Relaxed crystal structures

Y12Ni6Pb (Im-3), relaxed in r2SCAN:
{"group": "Im-3", "cell": {"a": 9.753}, "sites": [["Y", "24g", 0, 0.1895, 0.3053], ["Ni", "12e", 0.1199, 0, 0.5], ["Pb", "2a", 0, 0, 0]]}

YNiPb (Pnma), relaxed in r2SCAN:
{"group": "Pnma", "cell": {"a": 7.201, "b": 4.527, "c": 7.763}, "sites": [["Y", "4c", 0.0123, 0.25, 0.7051], ["Ni", "4c", 0.2965, 0.25, 0.4171], ["Pb", "4c", 0.1932, 0.25, 0.0879]]}

Y2Ni2Pb (Cmmm), relaxed in r2SCAN:
{"group": "Cmmm", "cell": {"a": 3.974, "b": 14.152, "c": 3.696}, "sites": [["Y", "4j", 0, 0.3608, 0.5], ["Ni", "4i", 0, 0.2018, 0], ["Pb", "2a", 0, 0, 0]]}

LuNi2Pb (Fm-3m), relaxed in r2SCAN:
{"group": "Fm-3m", "cell": {"a": 6.435}, "sites": [["Lu", "4a", 0, 0, 0], ["Ni", "8c", 0.25, 0.25, 0.25], ["Pb", "4b", 0.5, 0.5, 0.5]]}

YNiPb (P-62m), relaxed in r2SCAN:
{"group": "P-62m", "cell": {"a": 7.457, "c": 3.884}, "sites": [["Y", "3g", 0.5979, 0, 0.5], ["Pb", "3f", 0.2639, 0, 0], ["Ni", "2c", "1/3", "2/3", 0], ["Ni", "1b", 0, 0, 0.5]]}

YNi4Pb (F-43m), relaxed in r2SCAN:
{"group": "F-43m", "cell": {"a": 7.065}, "sites": [["Y", "4a", 0, 0, 0], ["Pb", "4c", 0.25, 0.25, 0.25], ["Ni", "16e", 0.6247, 0.6247, 0.6247]]}

YNiPb2 (Cmcm), relaxed in r2SCAN:
{"group": "Cmcm", "cell": {"a": 4.351, "b": 11.532, "c": 7.324}, "sites": [["Y", "4c", 0, 0.0705, 0.25], ["Ni", "4c", 0, 0.8211, 0.25], ["Pb", "8f", 0, 0.3587, 0.0368]]}

YNiTl2 (Cmcm), relaxed in r2SCAN:
{"group": "Cmcm", "cell": {"a": 4.356, "b": 10.725, "c": 7.357}, "sites": [["Y", "4c", 0, 0.0702, 0.25], ["Ni", "4c", 0, 0.7922, 0.25], ["Tl", "8f", 0, 0.3584, 0.0458]]}

ScNiPb (P-62m), relaxed in r2SCAN:
{"group": "P-62m", "cell": {"a": 7.336, "c": 3.566}, "sites": [["Sc", "3g", 0.6072, 0, 0.5], ["Pb", "3f", 0.2748, 0, 0], ["Ni", "2c", "1/3", "2/3", 0], ["Ni", "1b", 0, 0, 0.5]]}

NiBi (P63/mmc), relaxed in r2SCAN:
{"group": "P6_3/mmc", "cell": {"a": 4.116, "c": 5.242}, "sites": [["Ni", "2a", 0, 0, 0], ["Bi", "2c", "1/3", "2/3", 0.25]]}
